Relaxed structures from a DFT study of an O vacancy near the interface of Si4O5N2 on Si(001)

They can include metastable forms and reference structures, such as a clean host or a free molecule. Learned potentials proposed many of the starting structures, and made any amorphous part.

A periodic cell (H6N22O53Si154, charge +1, net moment 1 μB), relaxed in r2SCAN:
235
Lattice="11.5491 0 0 0 11.5491 0 -0.5436 -0.5228 28.8671" pbc="T T T"
O 10.914 7.289 0.174
O 3.3 11.323 0.323
O 0.39 11.35 0.286
Si 10.291 11.432 0.452
Si 2.185 3.545 0.638
Si 9.294 3.84 0.566
O 5.139 6.009 0.592
Si 4.573 7.526 0.637
Si 4.946 11.245 0.602
Si 5.195 3.264 0.823
Si 9.462 7.45 0.996
Si 2.272 7.578 1.004
Si 1.837 11.346 1.104
Si 9.555 1.786 1.807
O 5.564 8.07 1.816
Si 9.54 9.588 1.94
Si 5.466 5.224 2.034
Si 1.785 5.517 2.019
Si 5.486 1.441 2.138
Si 1.824 1.821 2.232
Si 9.367 5.518 2.225
Si 5.53 9.654 2.279
Si 1.808 9.412 2.369
Si 7.582 1.712 3.262
Si 11.343 1.852 3.408
Si 7.383 5.598 3.416
Si 11.394 5.553 3.419
Si 7.612 9.653 3.384
Si 3.64 5.544 3.499
Si 11.325 9.461 3.497
Si 3.691 1.712 3.621
Si 3.678 9.557 3.728
Si 7.493 3.644 4.735
Si 7.494 7.608 4.7
Si 7.581 -0.072 4.821
Si 11.351 7.499 4.802
Si 11.358 11.442 4.787
Si 3.693 3.675 4.916
Si 11.372 3.7 4.859
Si 3.695 7.501 4.869
Si 3.639 11.434 5.051
Si 9.404 7.532 6.13
Si 9.473 -0.109 6.197
Si 1.741 3.676 6.234
Si 5.64 3.665 6.215
Si 9.411 3.696 6.163
Si 1.73 7.533 6.179
Si 5.637 7.554 6.179
Si 5.656 11.424 6.222
Si 1.663 11.432 6.254
Si 5.644 5.624 7.549
Si 9.42 5.628 7.536
Si 1.712 9.47 7.536
Si 9.446 9.474 7.51
Si 1.724 1.778 7.616
Si 5.624 1.764 7.598
Si 9.455 1.791 7.575
Si 1.743 5.625 7.573
Si 5.617 9.478 7.551
Si 3.679 1.752 8.927
Si 7.537 1.758 8.947
Si 3.696 5.635 8.913
Si 7.533 5.632 8.944
Si 11.354 5.632 8.923
Si 3.65 9.496 8.872
Si 7.538 9.489 8.909
Si 11.358 9.484 8.904
Si 11.364 1.778 8.963
Si -0.168 -0.163 10.314
Si 3.663 -0.169 10.289
Si 7.528 -0.161 10.321
Si -0.17 3.698 10.295
Si 3.685 3.682 10.262
Si 7.525 3.686 10.275
Si -0.168 7.585 10.271
Si 3.662 7.596 10.253
Si 7.534 7.582 10.278
Si 9.441 3.65 11.621
Si 1.774 3.665 11.643
Si 5.601 3.69 11.63
Si 9.467 7.611 11.628
Si 5.586 7.664 11.609
Si 1.767 -0.172 11.695
Si 5.571 -0.161 11.668
Si 9.461 -0.156 11.685
Si 1.752 7.563 11.658
Si 9.489 5.621 12.845
Si 5.538 5.702 12.848
Si 5.57 1.763 13.018
Si 1.765 5.596 12.97
Si 1.756 1.758 13.062
Si 9.45 1.762 13.055
Si 1.807 9.46 13.089
Si 5.622 9.522 13.116
Si 9.456 9.495 13.08
Si 7.519 5.787 14.044
Si -0.205 5.455 14.261
Si 3.704 5.679 14.324
Si -0.175 1.714 14.444
Si 7.488 1.726 14.388
Si 3.683 1.814 14.446
Si -0.149 9.424 14.417
Si 3.72 9.455 14.535
Si 7.564 9.621 14.524
Si 7.336 3.869 15.278
Si -0.117 7.372 15.558
Si 7.542 7.547 15.608
Si -0.173 -0.225 15.82
Si 3.737 -0.106 15.82
Si -0.244 3.623 15.831
Si 3.628 3.81 15.758
Si 3.754 7.476 15.893
Si 7.626 -0.02 16.064
Si 9.083 3.861 16.737
Si 5.644 4.446 16.815
Si 9.493 7.071 16.812
Si 1.758 0.187 17.041
H 1.744 1.686 17.03
Si 5.803 6.799 16.985
Si 1.701 6.893 16.954
Si 1.718 4.383 17.078
Si 5.576 -0.06 17.32
N 9.295 5.413 17.438
Si 9.693 -0.032 17.494
O 8.314 2.728 17.718
O 5.361 10.103 18.233
O 6.08 3.933 18.349
O 1.404 7.859 18.256
N 5.644 1.339 18.412
O 10.248 1.127 18.546
O 6.323 6.958 18.538
N 9.753 7.612 18.456
O 9.485 10.23 18.464
Si 6.925 2.559 18.569
O 1.992 3.719 18.558
Si 9.698 5.98 18.989
Si 1.855 -0.035 19.381
Si 9.392 8.941 19.442
O 11.144 5.438 19.479
N 3.573 -0.089 19.636
O 3.429 8.682 19.634
Si 4.444 9.955 19.596
Si 1.815 8.391 19.724
Si 4.555 1.339 19.796
Si 7.17 7.054 19.927
N 1.05 1.506 19.962
O 7.484 2.223 20.034
Si 1.933 3.051 20.042
N 7.809 8.679 20.039
Si 10.867 1.365 20.053
N 1.185 10.013 20.061
N 8.487 5.861 20.175
N 3.493 2.537 20.576
O 1.343 7.117 20.706
Si 0.451 5.703 20.843
O 10.374 9.053 20.775
O 5.451 9.76 20.848
O 10.605 0.038 20.932
O 10.157 2.587 20.865
O 1.348 4.306 20.986
H 6.163 6.857 20.97
O 7.621 -0.289 21.09
Si 7.05 9.735 21.151
Si -0.107 10.228 21.184
N 5.402 1.216 21.338
Si 7.088 1.246 21.288
Si 9.021 5.404 21.774
H 2.953 0.518 22.096
Si 3.905 1.632 22.08
N 10.752 5.824 22.057
Si 9.258 2.981 22.206
O 7.935 2.013 22.442
O 8.011 6.392 22.631
O 7.341 9.093 22.62
O 0.538 10.371 22.671
Si 7.205 7.633 23.31
O 5.602 7.324 23.367
O 10.133 2.606 23.536
O 3.955 2.062 23.655
Si 10.961 6.119 23.741
H 1.267 4.699 23.76
O 10.789 7.697 24.115
Si 0.974 10.921 24.156
N 0.872 5.438 24.327
O 3.21 8.072 24.335
O 2.481 -0.039 24.376
H 7.071 4.241 24.443
O 0.008 0.613 24.536
O 9.646 5.454 24.465
Si 4.684 7.477 24.69
Si 3.567 1.05 24.914
Si 10.438 1.731 24.868
N 7.816 7.663 24.913
N 0.856 9.507 25.125
N 7.105 4.891 25.215
Si 8.387 6.022 25.33
O 4.895 0.267 25.418
O 4.587 6.008 25.411
Si 10.894 8.751 25.351
O 9.77 9.909 25.403
O 9.17 0.932 25.504
Si 2.179 8.515 25.531
N 5.375 8.601 25.8
O 10.953 2.786 25.976
Si 1.353 5.555 25.978
Si 7.063 8.805 25.995
N 7.264 10.537 25.991
O 3.017 1.959 26.136
Si 5.725 5.128 26.195
O 1.783 7.095 26.217
Si 8.887 11.035 26.185
O 2.482 4.487 26.432
Si 5.927 -0.097 26.632
O 2.959 9.387 26.637
O 10.862 7.938 26.748
N 5.089 3.656 26.813
Si 3.396 3.283 27.022
N 0.003 5.26 27.014
N 8.878 6.132 26.953
Si 4.452 9.089 27.149
O 6.491 1.277 27.291
Si -0.407 3.617 27.338
O 6.292 6.027 27.437
Si 10.461 6.517 27.433
O 7.465 8.376 27.521
O 9.235 -0.485 27.783
Si 6.079 2.727 27.923
Si 7.63 6.796 27.937
N 5.1 10.523 27.869
O 0.725 2.829 28.176
O 4.361 7.878 28.203
O 9.902 3.598 28.345
O 7.432 3.426 28.472
H 1.206 7.302 28.519
N 3.186 2.966 28.74

A periodic cell (H6N22O53Si154), relaxed in r2SCAN:
235
Lattice="11.5491 0 0 0 11.5491 0 -0.5436 -0.5228 28.8671" pbc="T T T"
O 10.912 7.295 0.17
O 3.298 11.326 0.303
O 0.39 11.356 0.268
Si 10.294 11.435 0.452
Si 2.183 3.553 0.642
Si 9.294 3.843 0.568
O 5.136 6.017 0.583
Si 4.567 7.532 0.636
Si 4.941 11.245 0.604
Si 5.194 3.272 0.828
Si 9.462 7.457 1
Si 2.268 7.585 1.005
Si 1.837 11.351 1.095
Si 9.557 1.789 1.799
O 5.558 8.072 1.812
Si 9.545 9.596 1.935
Si 5.464 5.233 2.029
Si 1.783 5.523 2.01
Si 5.481 1.444 2.129
Si 1.826 1.822 2.219
Si 9.365 5.522 2.221
Si 5.529 9.661 2.268
Si 1.81 9.426 2.36
Si 7.579 1.718 3.254
Si 11.346 1.856 3.402
Si 7.38 5.607 3.412
Si 11.394 5.561 3.417
Si 7.611 9.658 3.374
Si 3.64 5.557 3.496
Si 11.33 9.463 3.495
Si 3.688 1.72 3.618
Si 3.682 9.566 3.722
Si 7.491 3.649 4.727
Si 7.493 7.615 4.695
Si 7.579 -0.066 4.812
Si 11.372 3.704 4.849
Si 11.348 7.505 4.798
Si 11.358 11.449 4.776
Si 3.694 3.683 4.906
Si 3.692 7.514 4.861
Si 3.636 11.445 5.042
Si 9.403 7.537 6.128
Si 1.664 -0.112 6.247
Si 9.474 -0.104 6.188
Si 1.741 3.684 6.229
Si 5.639 3.673 6.209
Si 9.411 3.702 6.157
Si 1.729 7.539 6.176
Si 5.634 7.561 6.175
Si 5.653 11.43 6.215
Si 5.646 5.631 7.545
Si 9.417 5.633 7.534
Si 1.706 9.478 7.53
Si 5.615 9.486 7.546
Si 9.443 9.481 7.506
Si 1.722 1.784 7.609
Si 5.624 1.77 7.591
Si 9.453 1.796 7.568
Si 1.742 5.632 7.569
Si 3.678 1.759 8.921
Si 7.536 1.765 8.943
Si 3.696 5.64 8.909
Si 7.532 5.636 8.944
Si 11.353 5.636 8.921
Si 3.647 9.502 8.866
Si 7.537 9.495 8.906
Si 11.357 9.49 8.902
Si 11.365 1.784 8.959
Si 3.66 7.604 10.25
Si -0.172 -0.157 10.313
Si 3.661 -0.164 10.284
Si 7.526 -0.155 10.32
Si -0.173 3.703 10.295
Si 3.685 3.687 10.26
Si 7.524 3.69 10.276
Si -0.172 7.591 10.27
Si 7.533 7.589 10.278
Si 1.774 3.67 11.64
Si 5.6 3.695 11.63
Si 9.44 3.655 11.622
Si 9.466 7.615 11.628
Si 5.583 7.67 11.606
Si 1.767 -0.166 11.691
Si 5.568 -0.154 11.665
Si 9.459 -0.149 11.686
Si 1.75 7.567 11.655
Si 9.486 5.627 12.848
Si 5.539 5.708 12.848
Si 5.568 1.767 13.018
Si 1.763 5.6 12.971
Si 1.754 1.764 13.062
Si 9.447 1.769 13.059
Si 1.804 9.466 13.086
Si 5.62 9.528 13.115
Si 9.454 9.501 13.081
Si 7.517 5.793 14.043
Si -0.207 5.461 14.259
Si 3.704 5.683 14.32
Si -0.176 1.721 14.442
Si 7.484 1.733 14.387
Si 3.682 1.82 14.443
Si -0.15 9.43 14.414
Si 3.717 9.46 14.532
Si 7.561 9.626 14.523
Si 7.335 3.876 15.28
Si -0.121 7.378 15.557
Si 7.54 7.552 15.609
Si -0.177 -0.219 15.819
Si 3.736 -0.1 15.818
Si -0.249 3.629 15.833
Si 3.625 3.817 15.758
Si 3.751 7.48 15.892
Si 7.624 -0.014 16.064
Si 9.082 3.868 16.733
Si 5.641 4.451 16.813
Si 9.491 7.078 16.808
Si 1.699 6.897 16.949
Si 1.756 0.193 17.036
H 1.745 1.692 17.037
Si 5.8 6.803 16.981
Si 1.714 4.389 17.073
Si 5.574 -0.055 17.315
N 9.292 5.421 17.439
Si 9.688 -0.026 17.488
O 8.313 2.735 17.722
O 5.358 10.109 18.235
O 1.404 7.861 18.256
N 5.642 1.343 18.412
O 6.075 3.938 18.352
O 10.244 1.131 18.546
O 6.316 6.964 18.54
N 9.752 7.619 18.456
O 9.484 10.238 18.466
Si 6.922 2.566 18.566
O 1.989 3.729 18.559
Si 9.696 5.987 18.985
Si 1.851 -0.029 19.374
Si 9.39 8.947 19.439
O 11.141 5.443 19.48
N 3.569 -0.083 19.639
O 3.426 8.689 19.639
Si 4.441 9.961 19.595
Si 1.812 8.396 19.721
Si 4.552 1.344 19.793
Si 7.167 7.06 19.923
Si 10.864 1.371 20.049
N 1.047 1.513 19.961
O 7.479 2.23 20.034
Si 1.93 3.058 20.038
N 7.807 8.685 20.037
N 1.181 10.018 20.059
N 8.485 5.868 20.174
N 3.49 2.543 20.575
O 1.34 7.124 20.708
Si 0.448 5.708 20.842
O 10.37 9.061 20.776
O 5.448 9.767 20.848
O 10.603 0.046 20.933
O 10.153 2.592 20.865
O 1.346 4.312 20.988
H 6.164 6.865 20.97
O 7.618 -0.283 21.09
Si 7.047 9.74 21.148
Si -0.11 10.235 21.182
N 5.398 1.221 21.337
Si 7.083 1.253 21.286
Si 9.018 5.41 21.772
H 2.949 0.524 22.094
Si 3.901 1.638 22.077
N 10.749 5.829 22.057
Si 9.254 2.986 22.205
O 7.931 2.019 22.441
O 8.007 6.397 22.628
O 7.338 9.098 22.617
O 0.537 10.379 22.669
Si 7.204 7.639 23.309
O 5.6 7.329 23.365
O 10.129 2.611 23.535
O 3.951 2.068 23.652
Si 10.958 6.125 23.739
H 1.257 4.698 23.76
O 10.788 7.704 24.11
Si 0.972 10.929 24.154
N 0.869 5.444 24.323
O 3.209 8.074 24.33
O 2.479 -0.031 24.374
H 7.069 4.247 24.44
O 0.006 0.62 24.533
O 9.643 5.461 24.462
Si 4.683 7.481 24.689
Si 3.566 1.058 24.914
Si 10.435 1.738 24.869
N 7.815 7.67 24.91
N 0.855 9.512 25.12
N 7.103 4.897 25.211
Si 8.385 6.029 25.331
Si 10.892 8.757 25.348
O 4.895 0.273 25.412
O 4.586 6.011 25.407
O 9.769 9.915 25.398
O 9.168 0.935 25.501
Si 2.179 8.52 25.526
N 5.373 8.605 25.796
O 10.95 2.793 25.973
Si 1.351 5.559 25.976
Si 7.06 8.81 25.994
N 7.261 10.543 25.985
O 3.015 1.967 26.133
Si 5.723 5.131 26.195
O 1.781 7.1 26.209
Si 8.885 11.039 26.186
O 2.482 4.491 26.423
Si 5.924 -0.092 26.632
O 2.96 9.394 26.627
O 10.859 7.942 26.742
N 5.089 3.66 26.81
Si 3.394 3.29 27.027
N 0.001 5.265 27.009
N 8.877 6.139 26.951
Si 4.451 9.094 27.149
O 6.486 1.284 27.286
Si -0.406 3.622 27.34
O 6.293 6.035 27.43
Si 10.459 6.521 27.433
O 7.465 8.381 27.517
O 9.232 -0.483 27.78
Si 6.077 2.733 27.928
Si 7.63 6.802 27.94
N 5.1 10.527 27.864
O 0.729 2.835 28.17
O 4.355 7.879 28.194
O 9.901 3.606 28.343
O 7.436 3.429 28.462
H 1.207 7.308 28.517
N 3.186 2.975 28.737

A periodic cell (H6N22O53Si154, charge +2), relaxed in HSE06:
235
Lattice="11.5491 0 0 0 11.5491 0 -0.5436 -0.5228 28.8671" pbc="T T T"
O 10.914 7.221 0.179
O 0.388 11.317 0.319
O 3.293 11.282 0.33
Si 10.3 11.38 0.538
Si 2.174 3.517 0.647
Si 9.292 3.793 0.595
O 5.153 5.998 0.603
Si 4.929 11.215 0.644
Si 4.565 7.501 0.681
Si 5.173 3.255 0.848
Si 9.473 7.396 1.022
Si 2.267 7.549 1.046
Si 1.84 11.314 1.135
Si 9.558 1.751 1.839
O 5.555 8.046 1.85
Si 1.781 5.483 2.031
Si 9.548 9.538 1.975
Si 5.473 1.426 2.147
Si 5.46 5.212 2.051
Si 1.829 1.796 2.235
Si 9.369 5.472 2.249
Si 5.527 9.633 2.303
Si 1.811 9.392 2.397
Si 7.574 1.697 3.274
Si 11.352 1.838 3.426
Si 11.398 5.532 3.44
Si 7.378 5.579 3.432
Si 7.611 9.628 3.4
Si 3.636 5.537 3.512
Si 11.332 9.43 3.529
Si 3.687 1.706 3.638
Si 3.682 9.546 3.752
Si 7.489 3.627 4.744
Si 7.492 7.59 4.711
Si 7.578 -0.086 4.826
Si 11.349 7.475 4.821
Si 11.357 11.429 4.791
Si 3.695 3.668 4.921
Si 11.374 3.683 4.871
Si 3.69 7.492 4.878
Si 3.634 11.432 5.058
Si 9.4 7.52 6.141
Si 1.743 3.674 6.241
Si 5.638 3.661 6.221
Si 9.408 3.689 6.167
Si 1.729 7.522 6.19
Si 5.633 7.544 6.187
Si 5.653 11.418 6.224
Si 9.472 11.434 6.198
Si 1.661 11.425 6.258
Si 9.414 5.621 7.542
Si 1.705 9.467 7.535
Si 9.44 9.471 7.51
Si 1.72 1.775 7.613
Si 5.622 1.76 7.596
Si 9.45 1.787 7.573
Si 1.741 5.621 7.579
Si 5.645 5.619 7.552
Si 5.613 9.475 7.551
Si 3.676 1.758 8.919
Si 7.533 1.764 8.943
Si 3.695 5.636 8.911
Si 7.53 5.632 8.947
Si 11.351 5.634 8.923
Si 3.645 9.499 8.867
Si 7.535 9.493 8.907
Si 11.354 9.487 8.9
Si 11.361 1.784 8.956
Si 3.66 7.601 10.245
Si -0.175 -0.155 10.303
Si 3.657 -0.16 10.275
Si 7.522 -0.152 10.314
Si -0.175 3.703 10.289
Si 3.682 3.686 10.256
Si 7.52 3.689 10.275
Si -0.173 7.592 10.266
Si 7.531 7.588 10.274
Si 1.769 3.676 11.629
Si 5.594 3.707 11.623
Si 9.438 3.661 11.611
Si 1.75 7.574 11.643
Si 9.464 7.62 11.618
Si 5.582 7.676 11.598
Si 1.763 -0.152 11.676
Si 5.562 -0.14 11.651
Si 9.457 -0.137 11.671
Si 9.488 5.631 12.834
Si 5.537 5.718 12.842
Si 1.747 1.775 13.05
Si 5.556 1.782 13.003
Si 9.447 1.78 13.045
Si 1.758 5.607 12.954
Si 1.812 9.482 13.06
Si 5.612 9.544 13.092
Si 9.448 9.514 13.055
Si 7.522 5.8 14.028
Si -0.208 5.471 14.246
Si 3.692 5.703 14.302
Si -0.181 1.744 14.433
Si 3.672 1.846 14.427
Si 7.478 1.76 14.355
Si -0.146 9.441 14.365
Si 3.716 9.491 14.513
Si 7.552 9.651 14.486
Si 7.339 3.887 15.278
Si -0.123 7.405 15.518
Si 7.519 7.581 15.567
Si 3.619 3.841 15.74
Si -0.17 -0.222 15.775
Si 3.747 -0.065 15.805
Si -0.244 3.653 15.833
Si 3.72 7.512 15.857
Si 7.596 0.02 16.015
Si 9.085 3.902 16.728
Si 9.48 7.147 16.748
Si 5.633 4.468 16.785
Si 5.762 6.818 16.899
Si 1.678 6.95 16.933
Si 1.755 0.216 16.996
H 1.724 1.717 17.035
Si 1.725 4.437 17.055
Si 5.58 0.005 17.315
Si 9.653 -0.035 17.379
N 9.299 5.483 17.4
O 8.347 2.81 17.799
O 1.337 7.932 18.241
O 5.352 10.17 18.241
O 6.069 3.995 18.345
N 5.677 1.389 18.448
N 9.767 7.698 18.43
O 9.389 10.302 18.44
O 10.279 1.093 18.489
O 6.262 7.002 18.474
Si 6.93 2.646 18.598
O 2.023 3.801 18.567
Si 9.737 6.059 18.899
Si 1.868 0.025 19.328
Si 9.33 9.017 19.396
O 11.144 5.507 19.479
N 3.567 -0.022 19.642
O 3.333 8.797 19.601
Si 4.407 10.014 19.566
Si 1.738 8.489 19.689
Si 4.574 1.387 19.806
Si 7.082 7.086 19.841
Si 10.955 1.494 19.868
N 1.095 1.577 19.915
Si 2.001 3.135 20.032
N 7.777 8.659 20.04
O 7.44 2.356 20.112
N 8.514 5.968 20.114
N 1.098 10.138 20.095
N 3.527 2.585 20.608
O 7.536 -0.32 20.749
O 1.301 7.218 20.699
O 10.219 2.609 20.828
Si 0.496 5.77 20.796
O 10.259 9.279 20.789
O 5.376 9.715 20.829
H 6.136 6.787 20.916
O 1.372 4.386 20.985
O 10.545 0.323 21.132
Si 6.972 9.746 21.079
Si 7.08 1.185 21.18
Si -0.148 10.347 21.262
N 5.413 1.211 21.362
Si 9.167 6.157 21.617
N 10.773 5.93 22.042
H 2.931 0.552 22.077
Si 3.915 1.637 22.101
Si 9.775 1.655 22.085
O 8.204 1.499 22.342
O 8.078 6.76 22.553
O 7.287 9.293 22.617
O 0.421 10.536 22.757
O 5.62 7.415 23.364
Si 7.172 7.863 23.371
O 10.459 1.983 23.469
O 3.984 2.027 23.674
H 1.337 4.785 23.684
Si 10.929 6.08 23.798
O 10.73 7.645 24.163
O 2.562 -0.111 24.34
N 0.815 5.36 24.33
O 9.544 5.426 24.35
O 3.231 8.011 24.332
Si 1.055 10.847 24.276
H 7.165 4.142 24.517
Si 4.708 7.457 24.714
Si 3.62 0.998 24.931
N 7.802 7.706 24.937
O 0.182 0.429 25.011
Si 10.566 1.521 25.053
N 0.899 9.363 25.072
N 7.089 4.905 25.168
Si 8.357 6.032 25.319
O 4.946 0.22 25.415
O 4.614 5.973 25.376
Si 10.916 8.696 25.402
Si 2.213 8.406 25.547
O 9.797 9.849 25.473
O 9.212 0.833 25.583
N 5.364 8.571 25.842
O 10.91 2.798 25.943
Si 1.35 5.466 25.983
O 3.052 1.888 26.145
Si 7.038 8.784 26.082
N 7.269 10.498 26.051
Si 5.728 5.087 26.19
O 1.831 6.985 26.209
Si 8.896 10.946 26.287
O 2.477 4.389 26.37
O 2.944 9.317 26.642
Si 5.926 -0.128 26.683
N 5.099 3.62 26.809
O 10.94 7.884 26.783
N 8.899 6.141 26.914
Si 3.407 3.228 27.031
N -0.009 5.206 26.995
Si 4.432 9.059 27.197
O 6.475 1.253 27.32
Si -0.424 3.575 27.357
O 6.316 5.994 27.408
Si 10.477 6.474 27.452
O 7.459 8.328 27.577
N 5.077 10.497 27.889
O 9.226 10.981 27.863
Si 6.069 2.704 27.964
Si 7.648 6.741 27.957
O 0.714 2.789 28.168
O 4.351 7.848 28.236
O 9.874 3.558 28.334
O 7.428 3.389 28.498
H 1.216 7.262 28.55
N 3.176 2.951 28.734

A periodic cell (H6N22O53Si154, charge +1, net moment 1 μB), relaxed in HSE06:
235
Lattice="11.5491 0 0 0 11.5491 0 -0.5436 -0.5228 28.8671" pbc="T T T"
O 10.915 7.243 0.164
O 0.393 11.326 0.321
O 3.298 11.292 0.33
Si 10.303 11.388 0.527
Si 2.177 3.529 0.639
Si 9.296 3.804 0.586
O 5.151 6.006 0.605
Si 4.937 11.221 0.632
Si 4.57 7.513 0.676
Si 5.174 3.264 0.836
Si 9.474 7.412 1.003
Si 2.271 7.562 1.038
Si 1.845 11.325 1.133
Si 9.562 1.761 1.833
O 5.55 8.052 1.858
Si 5.461 5.217 2.048
Si 1.785 5.496 2.026
Si 9.553 9.547 1.97
Si 5.476 1.434 2.138
Si 1.835 1.807 2.232
Si 9.374 5.488 2.237
Si 5.53 9.642 2.299
Si 1.816 9.401 2.395
Si 7.577 1.704 3.268
Si 11.355 1.844 3.422
Si 11.4 5.541 3.435
Si 7.384 5.586 3.425
Si 7.615 9.635 3.396
Si 3.639 5.544 3.51
Si 11.336 9.439 3.526
Si 3.692 1.712 3.634
Si 3.686 9.554 3.751
Si 7.493 3.633 4.74
Si 7.495 7.595 4.709
Si 7.58 -0.079 4.822
Si 11.352 7.483 4.819
Si 11.361 11.436 4.79
Si 3.697 3.674 4.92
Si 11.377 3.69 4.867
Si 3.693 7.499 4.878
Si 3.637 11.44 5.058
Si 9.403 7.525 6.14
Si 9.474 -0.109 6.197
Si 1.745 3.678 6.24
Si 5.642 3.666 6.219
Si 9.411 3.694 6.166
Si 1.732 7.528 6.191
Si 5.637 7.549 6.187
Si 5.656 11.423 6.224
Si 1.664 11.431 6.26
Si 9.417 5.625 7.543
Si 1.708 9.471 7.537
Si 9.443 9.476 7.51
Si 1.722 1.78 7.617
Si 5.625 1.765 7.597
Si 9.452 1.791 7.575
Si 1.744 5.625 7.58
Si 5.648 5.622 7.553
Si 5.616 9.479 7.552
Si 3.679 1.762 8.924
Si 7.536 1.767 8.947
Si 3.698 5.637 8.914
Si 7.533 5.635 8.95
Si 11.353 5.636 8.926
Si 3.648 9.502 8.87
Si 7.538 9.496 8.909
Si 11.356 9.49 8.903
Si 11.363 1.786 8.961
Si 3.663 7.603 10.249
Si -0.174 -0.154 10.31
Si 3.66 -0.158 10.282
Si 7.525 -0.15 10.319
Si -0.175 3.705 10.296
Si 3.685 3.689 10.263
Si 7.522 3.692 10.28
Si -0.172 7.594 10.27
Si 7.533 7.59 10.277
Si 1.77 3.678 11.637
Si 5.598 3.709 11.631
Si 9.439 3.663 11.62
Si 1.752 7.574 11.647
Si 9.465 7.619 11.624
Si 5.585 7.676 11.603
Si 1.765 -0.154 11.683
Si 5.566 -0.141 11.659
Si 9.458 -0.138 11.679
Si 9.486 5.633 12.845
Si 5.543 5.722 12.852
Si 5.56 1.782 13.011
Si 1.758 5.61 12.963
Si 1.746 1.775 13.057
Si 9.448 1.779 13.054
Si 1.813 9.478 13.068
Si 5.615 9.541 13.101
Si 9.448 9.511 13.065
Si 7.524 5.807 14.046
Si -0.208 5.472 14.256
Si 3.696 5.708 14.307
Si -0.181 1.743 14.444
Si 3.673 1.845 14.433
Si 7.479 1.757 14.368
Si -0.146 9.435 14.374
Si 3.719 9.483 14.522
Si 7.553 9.639 14.501
Si 7.342 3.887 15.285
Si -0.124 7.402 15.535
Si 7.536 7.577 15.601
Si 3.62 3.845 15.739
Si -0.174 -0.228 15.782
Si 3.743 -0.07 15.807
Si -0.248 3.654 15.842
Si 3.735 7.505 15.874
Si 7.594 0.009 16.026
Si 9.082 3.911 16.745
Si 5.634 4.467 16.79
Si 9.496 7.138 16.798
Si 5.777 6.817 16.941
Si 1.682 6.953 16.942
Si 1.751 0.206 17.003
H 1.72 1.706 17.024
Si 1.726 4.437 17.06
Si 5.571 -0.011 17.323
Si 9.65 -0.06 17.396
N 9.3 5.481 17.416
O 8.34 2.798 17.79
O 1.342 7.949 18.231
O 5.327 10.153 18.235
O 6.056 3.972 18.34
N 5.67 1.374 18.445
O 9.387 10.269 18.435
O 10.276 1.074 18.491
O 2.042 3.776 18.549
O 6.256 6.985 18.507
N 9.776 7.679 18.464
Si 6.928 2.631 18.599
Si 9.693 6.036 18.959
Si 1.862 0.016 19.338
Si 9.32 8.995 19.425
O 11.127 5.467 19.462
N 3.562 -0.031 19.642
O 3.317 8.787 19.618
Si 4.396 9.997 19.576
Si 1.719 8.472 19.702
Si 4.568 1.376 19.807
Si 10.954 1.487 19.869
N 1.094 1.572 19.906
Si 7.109 7.04 19.884
Si 1.995 3.139 20.03
N 7.759 8.649 20.029
O 7.443 2.329 20.102
N 8.461 5.91 20.113
N 1.09 10.137 20.1
N 3.524 2.58 20.602
O 1.267 7.203 20.685
O 7.527 -0.335 20.751
O 10.216 2.616 20.806
Si 0.428 5.751 20.816
O 10.244 9.309 20.799
O 5.368 9.719 20.833
H 6.112 6.802 20.93
O 1.369 4.379 20.963
O 10.547 0.339 21.141
Si 6.969 9.723 21.079
Si 7.079 1.168 21.18
Si -0.159 10.355 21.267
N 5.41 1.209 21.361
Si 8.983 5.618 21.736
N 10.74 5.87 22.027
H 2.929 0.56 22.085
Si 3.914 1.643 22.097
Si 9.764 1.692 22.079
O 8.2 1.492 22.342
O 8.086 6.733 22.515
O 7.277 9.279 22.616
O 0.428 10.548 22.758
Si 7.21 7.811 23.32
O 5.633 7.402 23.362
O 10.457 2.003 23.463
O 3.988 2.037 23.671
H 1.335 4.812 23.678
Si 10.928 6.104 23.725
O 10.751 7.675 24.116
O 2.568 -0.102 24.344
N 0.818 5.398 24.318
O 3.239 8.018 24.332
Si 1.059 10.857 24.273
H 7.109 4.25 24.413
O 9.58 5.454 24.383
Si 4.721 7.463 24.697
Si 3.624 1.008 24.926
N 7.816 7.712 24.917
O 0.189 0.447 25.003
Si 10.57 1.537 25.041
N 0.908 9.378 25.078
N 7.106 4.907 25.177
Si 8.371 6.049 25.304
O 4.951 0.233 25.415
O 4.619 5.982 25.378
Si 10.92 8.697 25.366
Si 2.22 8.413 25.544
O 9.81 9.862 25.462
O 9.221 0.846 25.584
N 5.374 8.579 25.831
O 10.919 2.806 25.94
Si 1.344 5.485 25.962
Si 7.051 8.789 26.047
N 7.279 10.508 26.041
O 3.057 1.898 26.143
Si 5.739 5.1 26.182
O 1.839 6.998 26.221
Si 8.906 10.954 26.273
O 2.471 4.4 26.363
O 2.956 9.32 26.645
Si 5.938 -0.121 26.672
N 5.1 3.633 26.805
O 10.932 7.884 26.752
N 8.892 6.144 26.915
Si 3.406 3.245 27.018
N -0.002 5.217 26.999
Si 4.448 9.063 27.185
O 6.48 1.26 27.319
Si -0.42 3.589 27.348
O 6.315 5.993 27.418
Si 10.473 6.482 27.432
O 7.459 8.34 27.554
Si 7.647 6.757 27.941
N 5.087 10.505 27.883
O 9.232 10.986 27.855
Si 6.07 2.713 27.951
O 0.709 2.797 28.172
O 4.371 7.863 28.241
O 9.876 3.563 28.327
O 7.425 3.394 28.503
H 1.214 7.28 28.547
N 3.176 2.965 28.727
